Crystal record: BeGa2Te3Se (P1)

BeGa2Te3Se was modelled from BeAl2Te4 (I-4; itself a constructed crystal) by replacing 25% of the Te by Se in an ordered pattern, then replacing Al by Ga.

How was it computed?
Structure relaxed by HSE06 in our DFT code. Relaxed separately: r2SCAN (our DFT code), the hybrid B3LYP+SOC (our DFT code) and the machine-learned potential PET-OMAD-S.

Computing times, on virtual CPUs of a shared AMD EPYC server
Method | k-points | One run
HSE06 (our DFT code) | 4×4×4 | 1.8 min on 2 CPUs
r2SCAN (our DFT code) | 5×5×6 | 2.5 min on 1 CPU
OFR2 (VASP) | 5×5×6 | not given
B3LYP+SOC (our DFT code) | 3×3×3 | 2.9 min on 6 CPUs
PET-OMAD-S | n/a | under 1 s on 1 CPU
One run is the wall time to compute the 7-atom cell from scratch, at fixed geometry with those k-points, plus any analysis of its bands, orbitals and charges, which differs between methods. Semilocal runs correct the energies, forces and stresses of HSE06 (our DFT code) and B3LYP+SOC (our DFT code) for a coarse k-mesh, and a single run's time leaves them out.

B3LYP is a global hybrid with parameters that were fitted to molecules.

Where are the atoms?
Triclinic, P1 (No. 1), with a = 5.736 Å, b = 5.744 Å, c = 7.021 Å, α = 66.0°, β = 66.1°, γ = 89.1°
Be (0.010, 0.985, 0.010)
Ga (0.490, 0.509, 0.004), (0.243, 0.746, 0.490)
Se (0.109, 0.635, 0.243)
Te (0.381, 0.345, 0.746), (0.646, 0.121, 0.261), (0.872, 0.909, 0.747)

Be has 1 Se at 2.25 and 3 Te at 2.46 to 2.48 Å; Ga has 1 Se at 2.45 to 2.47 and 3 Te at 2.62 to 2.65 Å.

What does the calculation predict?
Property | HSE06 | r2SCAN | B3LYP+SOC | PET-OMAD-S
Band gap (eV) | 1.71 | 1.33 | n/a | n/a
Formation energy (eV/atom) | −0.519 | −0.501 | n/a | −0.377
Volume per atom (Å³) | 27.18 | 27.29 | 28.88 | 26.30
Bulk modulus (GPa) | n/a | n/a | 35 | 38
Harmonic-mean hole mass (m_e) | n/a | 0.29 | n/a | n/a
Shear modulus (GPa) | n/a | n/a | 24 | 25

In HSE06 the gap is indirect. LDA in the program Quantum ESPRESSO disagrees on the band gap, giving 0.85 eV. PBEsol in our DFT code disagrees on the band gap, giving 0.87 eV.

What is known of its stability?
At 0 K, HSE06 finds no imaginary vibration at the zone centre.